Relaxed crystal structures

Mn2OsGe5 (P-4n2), relaxed in r2SCAN:
{"group": "P-4n2", "cell": {"a": 5.869, "c": 14.014}, "sites": [["Mn", "2a", 0, 0, 0], ["Mn", "2c", 0, 0.5, 0.25], ["Mn", "4e", 0, 0, 0.3261], ["Os", "4h", 0, 0.5, 0.5878], ["Ge", "4f", 0.3325, 0.1675, 0.25], ["Ge", "8i", 0.1566, 0.2751, 0.4453], ["Ge", "8i", 0.1552, 0.8083, 0.1529]]}

Re2FeGe5 (P-4n2), relaxed in r2SCAN:
{"group": "P-4n2", "cell": {"a": 5.826, "c": 13.929}, "sites": [["Re", "2a", 0, 0, 0], ["Re", "2c", 0, 0.5, 0.25], ["Re", "4e", 0, 0, 0.3278], ["Fe", "4h", 0, 0.5, 0.586], ["Ge", "4f", 0.3327, 0.1673, 0.25], ["Ge", "8i", 0.147, 0.2784, 0.4489], ["Ge", "8i", 0.162, 0.8124, 0.1519]]}

Mn2RuGe5 (P-4n2), relaxed in r2SCAN:
{"group": "P-4n2", "cell": {"a": 5.864, "c": 13.993}, "sites": [["Mn", "2a", 0, 0, 0], ["Mn", "2c", 0, 0.5, 0.25], ["Mn", "4e", 0, 0, 0.3274], ["Ru", "4h", 0, 0.5, 0.5881], ["Ge", "4f", 0.3328, 0.1672, 0.25], ["Ge", "8i", 0.1581, 0.274, 0.4467], ["Ge", "8i", 0.1572, 0.8068, 0.1515]]}

Mn2CoGe5 (P-4n2), relaxed in r2SCAN:
{"group": "P-4n2", "cell": {"a": 5.788, "c": 13.826}, "sites": [["Mn", "2a", 0, 0, 0], ["Mn", "2c", 0, 0.5, 0.25], ["Mn", "4e", 0, 0, 0.3289], ["Co", "4h", 0, 0.5, 0.5873], ["Ge", "4f", 0.331, 0.169, 0.25], ["Ge", "8i", 0.1615, 0.2673, 0.4505], ["Ge", "8i", 0.1655, 0.8101, 0.1495]]}

Tc2FeGe5 (P-4n2), relaxed in r2SCAN:
{"group": "P-4n2", "cell": {"a": 5.824, "c": 13.937}, "sites": [["Tc", "2a", 0, 0, 0], ["Tc", "2c", 0, 0.5, 0.25], ["Tc", "4e", 0, 0, 0.3284], ["Fe", "4h", 0, 0.5, 0.5865], ["Ge", "4f", 0.3309, 0.1691, 0.25], ["Ge", "8i", 0.1495, 0.2767, 0.4484], ["Ge", "8i", 0.162, 0.8111, 0.1522]]}
